Relaxed structures from a DFT study of atomic Ni adsorbed on Ni/Si-terminated NiSi(111)

They can include metastable forms and reference structures, such as a clean host or a free molecule. Learned potentials proposed many of the starting structures, and made any amorphous part.

A slab (Ni43Si48), relaxed in rev-vdW-DF2 with the first 51 atoms held:
91
Lattice="12.2077 0 0 -3.6401 9.4845 0 0 0 22.5" pbc="T T F"
Si 10.925 0.632 6
Si 5.643 3.794 6
Si 0.36 6.955 6
Ni 10.224 2.833 6.214
Ni 4.942 5.995 6.214
Ni -0.341 9.156 6.214
Si 5.426 0.475 6.349
Si 0.144 3.637 6.349
Si 7.069 6.798 6.349
Si 1.746 1.488 6.425
Si 8.671 4.65 6.425
Si 3.389 7.811 6.425
Ni 3.874 2.291 6.56
Ni -1.409 5.453 6.56
Ni 5.516 8.614 6.56
Si 8.455 1.331 6.774
Si 3.172 4.492 6.774
Si -2.11 7.654 6.774
Ni 6.365 2.25 7.511
Ni 1.083 5.412 7.511
Ni 8.008 8.573 7.511
Ni -0.119 1.743 7.78
Ni 6.806 4.905 7.78
Ni 1.523 8.066 7.78
Si 9.998 2.662 8.517
Si 4.716 5.824 8.517
Si -0.567 8.985 8.517
Ni 2.372 1.702 8.731
Ni 9.297 4.863 8.731
Ni 4.015 8.025 8.731
Si 6.102 0.357 8.942
Si 4.499 2.505 8.866
Si 0.82 3.518 8.942
Si -0.783 5.667 8.866
Si 7.745 6.68 8.942
Si 6.142 8.828 8.866
Ni 8.229 1.16 9.077
Ni 2.947 4.321 9.077
Ni -2.336 7.483 9.077
Si 0.603 0.2 9.291
Si 7.528 3.361 9.291
Si 2.246 6.522 9.291
Ni 10.721 1.119 10.028
Ni 5.438 4.28 10.028
Ni 0.156 7.441 10.028
Ni 4.236 0.612 10.297
Ni -1.046 3.773 10.297
Ni 5.879 6.934 10.297
Si 2.147 1.531 11.033
Si 9.072 4.692 11.033
Si 3.789 7.854 11.033
Ni 6.723 0.555 11.241
Ni 1.434 3.721 11.24
Ni 8.364 6.88 11.232
Si 8.86 1.339 11.413
Si 3.574 4.516 11.401
Si -1.709 7.678 11.415
Si 5.184 2.366 11.472
Si -0.112 5.54 11.472
Si 6.815 8.688 11.484
Ni 0.386 0.01 11.599
Ni 7.313 3.166 11.577
Ni 2.02 6.342 11.578
Si -0.317 2.221 11.796
Si 6.606 5.382 11.789
Si 1.311 8.556 11.791
Ni 9.779 3.127 12.535
Ni 4.49 6.298 12.533
Ni -0.804 9.457 12.571
Ni 3.326 2.639 12.792
Ni -1.993 5.753 12.836
Ni 4.929 8.937 12.857
Si 6.527 0.268 13.643
Si 1.284 3.509 13.646
Si 8.198 6.592 13.63
Ni 5.728 2.499 13.703
Ni 0.439 5.68 13.708
Ni 7.336 8.821 13.722
Si 7.866 3.167 13.938
Si 2.584 6.34 13.939
Si 9.519 1.239 14.023
Ni -0.48 1.851 13.994
Si 4.236 4.398 14.035
Ni 6.442 5.001 13.98
Si -1.055 7.521 14.023
Ni 1.152 8.166 13.967
Si -2.741 9.357 14.031
Si -1.093 4.062 14.227
Si 5.828 7.202 14.234
Si 4.189 0.911 14.334
Ni 2.069 1.638 14.634

A slab (Ni43Si48), relaxed in rev-vdW-DF2 with the first 51 atoms held:
91
Lattice="12.2077 0 0 -3.6401 9.4845 0 0 0 22.5" pbc="T T F"
Si 10.925 0.632 6
Si 5.643 3.794 6
Si 0.36 6.955 6
Ni 10.224 2.833 6.214
Ni 4.942 5.995 6.214
Ni -0.341 9.156 6.214
Si 5.426 0.475 6.349
Si 0.144 3.637 6.349
Si 7.069 6.798 6.349
Si 1.746 1.488 6.425
Si 8.671 4.65 6.425
Si 3.389 7.811 6.425
Ni 3.874 2.291 6.56
Ni -1.409 5.453 6.56
Ni 5.516 8.614 6.56
Si 8.455 1.331 6.774
Si 3.172 4.492 6.774
Si -2.11 7.654 6.774
Ni 6.365 2.25 7.511
Ni 1.083 5.412 7.511
Ni 8.008 8.573 7.511
Ni -0.119 1.743 7.78
Ni 6.806 4.905 7.78
Ni 1.523 8.066 7.78
Si 9.998 2.662 8.517
Si 4.716 5.824 8.517
Si -0.567 8.985 8.517
Ni 2.372 1.702 8.731
Ni 9.297 4.863 8.731
Ni 4.015 8.025 8.731
Si 6.102 0.357 8.942
Si 4.499 2.505 8.866
Si 0.82 3.518 8.942
Si -0.783 5.667 8.866
Si 7.745 6.68 8.942
Si 6.142 8.828 8.866
Ni 8.229 1.16 9.077
Ni 2.947 4.321 9.077
Ni -2.336 7.483 9.077
Si 0.603 0.2 9.291
Si 7.528 3.361 9.291
Si 2.246 6.522 9.291
Ni 10.721 1.119 10.028
Ni 5.438 4.28 10.028
Ni 0.156 7.441 10.028
Ni 4.236 0.612 10.297
Ni -1.046 3.773 10.297
Ni 5.879 6.934 10.297
Si 2.147 1.531 11.033
Si 9.072 4.692 11.033
Si 3.789 7.854 11.033
Ni 6.729 0.56 11.222
Ni 1.44 3.719 11.229
Ni 8.363 6.883 11.236
Si 8.86 1.359 11.428
Si 3.577 4.507 11.412
Si -1.703 7.676 11.409
Si 5.176 2.366 11.491
Si -0.106 5.532 11.473
Si 6.815 8.694 11.457
Ni 0.387 0.01 11.571
Ni 7.313 3.174 11.597
Ni 2.025 6.331 11.576
Si -0.323 2.231 11.804
Si 6.596 5.389 11.795
Si 1.335 8.553 11.792
Ni 4.468 6.304 12.549
Ni -0.784 9.469 12.534
Ni 9.769 3.143 12.552
Ni 3.28 2.613 12.85
Ni -1.984 5.787 12.825
Ni 4.929 8.912 12.84
Si 6.563 0.304 13.632
Si 1.26 3.461 13.626
Si 8.194 6.553 13.633
Ni 5.715 2.539 13.723
Ni 0.446 5.711 13.699
Ni 7.42 8.801 13.664
Si 0.969 0.046 13.931
Si 2.572 6.395 13.941
Si 9.572 1.067 14.022
Ni -0.455 1.847 13.994
Si 7.804 3.348 13.976
Si 4.167 4.4 14.021
Ni 6.341 5.069 13.986
Si -1.064 7.567 14.015
Ni 1.142 8.203 13.983
Si 4.202 0.915 14.239
Si 5.846 7.258 14.229
Si -1.052 4.142 14.303
Ni 9.578 2.897 15.174
